Relaxed structures: Pnma CaZrO3(001) on F-43m InP(110)

1 cell of CaZrO3(001) on 2 of InP(110), with [100] along [001]; the film is strained by +4.1% and +2.1% in the plane and −2.2% along its normal. The learned potential PET-MAD placed the film on the substrate, for up to three pairs of terminations. DFT then relaxed up to 6 Å on each side of the interface, with the rest of the substrate held and the rest of the film rigid, and the same atoms of each slab alone.

The strained slab of Pnma CaZrO3(001) alone (14 Ca, 42 O and 14 Zr atoms), relaxed in r2SCAN+rVV10:
70
Lattice="0 5.886 0 -8.3241 0 0 0 0 32" pbc="T T F"
O -3.965 0.649 7.035
O -0.192 0.65 7.034
O -6.241 2.341 7.582
Ca -2.078 5.353 7.734
Ca -6.243 5.716 7.655
Zr -8.309 2.355 7.938
Zr -4.173 2.354 7.938
O -2.079 2.919 8.035
O -7.879 4.372 8.839
O -4.606 4.371 8.839
O -8.044 1.538 9.702
O -4.437 1.538 9.703
O -2.08 5.746 9.985
Ca -6.24 2.924 10.434
Zr -4.152 5.458 10.532
Zr -0.004 5.459 10.535
Ca -2.078 2.179 10.708
O -6.242 5.282 11.074
O -3.668 3.763 11.625
O -0.49 3.764 11.626
O -3.694 0.784 12.218
O -0.475 0.791 12.214
O -6.238 2.308 12.727
Ca -2.083 5.166 13.18
Zr -8.321 2.547 13.277
Zr -4.158 2.548 13.278
Ca -6.233 5.818 13.375
O -2.081 2.786 13.826
O -7.852 4.31 14.338
O -4.629 4.309 14.337
O -7.851 1.366 14.941
O -4.626 1.368 14.943
O -2.082 5.726 15.453
Ca -6.233 2.875 15.905
Zr -8.322 5.491 16.001
Zr -4.16 5.492 16.001
Ca -2.083 2.223 16.099
O -6.238 5.255 16.551
O -3.695 3.727 17.061
O -0.47 3.732 17.064
O -3.694 0.784 17.665
O -0.475 0.791 17.661
O -6.238 2.308 18.175
Ca -2.083 5.166 18.627
Zr -8.321 2.547 18.724
Zr -4.158 2.548 18.725
Ca -6.233 5.818 18.823
O -2.081 2.786 19.273
O -7.852 4.31 19.785
O -4.629 4.309 19.784
O -7.83 1.333 20.368
O -4.654 1.33 20.369
O -2.078 5.707 20.925
Ca -6.242 2.914 21.3
Zr -8.314 5.526 21.471
Zr -4.168 5.526 21.473
Ca -2.08 2.184 21.562
O -6.24 5.24 22.016
O -3.897 3.554 22.293
O -0.261 3.555 22.294
O -3.716 0.723 23.163
O -0.438 0.721 23.165
O -6.239 2.175 23.971
Zr -4.149 2.747 24.066
Zr -0.01 2.748 24.066
Ca -6.244 5.636 24.27
O -2.078 2.759 24.414
Ca -2.08 5.277 24.36
O -8.13 4.457 24.963
O -4.348 4.46 24.961
